Relaxed structures from a DFT study of the gas-phase ligand exchange Pt(acac)2 + AlCl3 → Pt(acac)Cl + Al(acac)Cl2; acac: acetylacetonate

They can include metastable forms and fragments. Learned potentials proposed many of the starting structures.

A free molecule (10 C, 14 H, 4 O and 1 Pt atoms, singlet), relaxed in ωB97X-D3(BJ):
29
pbc="F F F"
Pt 0 -0.001 0
C 1.803 0.298 3.843
H 2.532 -0.327 4.374
H 2.201 1.319 3.739
H 0.877 0.367 4.434
C 1.473 -0.242 2.473
O 0.628 0.461 1.829
C 2.089 -1.422 2.025
H 2.792 -1.901 2.707
C 1.885 -2.045 0.782
C 2.629 -3.316 0.453
H 3.223 -3.157 -0.46
H 3.29 -3.636 1.269
H 1.901 -4.112 0.236
O 1.109 -1.645 -0.146
C -2.627 3.316 -0.453
H -3.224 3.158 0.458
H -3.285 3.64 -1.27
H -1.897 4.111 -0.233
C -1.885 2.045 -0.782
O -1.11 1.644 0.146
C -2.089 1.423 -2.025
H -2.791 1.902 -2.707
C -1.474 0.241 -2.473
C -1.805 -0.299 -3.843
H -2.204 -1.319 -3.739
H -0.879 -0.367 -4.434
H -2.534 0.327 -4.374
O -0.63 -0.463 -1.83

A free molecule (5 C, 1 Cl, 7 H, 2 O and 1 Pt atoms, singlet), relaxed in ωB97X-D3(BJ):
16
pbc="F F F"
Pt -0.575 -2.048 -0.909
C 1.786 1.149 -1.449
H 2.553 0.95 -2.209
H 1.173 2.021 -1.724
H 2.254 1.368 -0.475
C 0.915 -0.035 -1.251
O 1.146 -1.147 -1.756
C -0.34 -0.125 -0.426
H -1.166 0.49 -0.82
C -0.116 0.085 1.061
C -1.326 -0.004 1.953
H -1.093 0.431 2.934
H -2.195 0.493 1.498
H -1.594 -1.065 2.071
O 1.004 0.293 1.487
Cl -2.425 -2.857 0.016

The products' complex (1 Al, 10 C, 3 Cl, 14 H, 4 O and 1 Pt atoms, singlet), relaxed in ωB97X-D3(BJ):
33
pbc="F F F"
Pt -0.306 -1.541 -0.46
C -3.251 -4.581 0.017
H -3.501 -5.48 -0.561
H -2.999 -4.866 1.05
H -4.129 -3.919 0.064
C -2.094 -3.821 -0.579
O -1.78 -2.769 0.072
C -1.472 -4.293 -1.744
H -1.866 -5.211 -2.179
C -0.386 -3.692 -2.4
C 0.18 -4.32 -3.648
H -0.347 -5.241 -3.926
H 1.246 -4.539 -3.487
H 0.115 -3.595 -4.474
O 0.211 -2.622 -2.047
C -0.387 4.26 3.48
H -1.424 4.448 3.16
H -0.428 3.545 4.316
H 0.073 5.199 3.814
C 0.358 3.632 2.337
O -0.098 2.508 1.933
C 1.488 4.249 1.78
H 1.824 5.206 2.176
C 2.237 3.623 0.778
C 3.502 4.236 0.252
H 3.752 5.178 0.756
H 3.384 4.414 -0.829
H 4.325 3.516 0.375
O 1.917 2.495 0.255
Al 0.304 1.63 0.357
Cl -1.025 2.522 -1.039
Cl -0.767 -0.16 1.321
Cl 1.346 -0.013 -0.918

The reactants' complex (1 Al, 10 C, 3 Cl, 14 H, 4 O and 1 Pt atoms, singlet), relaxed in ωB97X-D3(BJ):
33
pbc="F F F"
Pt 0.055 0.262 0.334
C 2.208 0.764 3.935
H 2.951 0.142 4.449
H 2.637 1.758 3.734
H 1.333 0.909 4.587
C 1.755 0.152 2.635
O 0.887 0.86 2.013
C 2.281 -1.079 2.221
H 2.992 -1.562 2.89
C 1.992 -1.741 1.015
C 2.612 -3.073 0.7
H 3.028 -3.052 -0.317
H 3.388 -3.354 1.423
H 1.809 -3.827 0.707
O 1.206 -1.311 0.107
C -2.538 3.598 -0.324
H -3.602 3.36 -0.484
H -2.261 4.374 -1.053
H -2.394 3.968 0.699
C -1.719 2.359 -0.549
O -1.144 1.874 0.455
C -1.649 1.832 -1.889
H -2.013 2.487 -2.682
C -1.269 0.574 -2.262
C -1.267 0.126 -3.689
H -1.987 -0.694 -3.827
H -0.269 -0.267 -3.935
H -1.525 0.952 -4.364
O -0.865 -0.349 -1.382
Al -1.474 -2.128 -1.291
Cl -1.502 -2.749 0.73
Cl -3.468 -1.952 -2.018
Cl -0.188 -3.214 -2.569
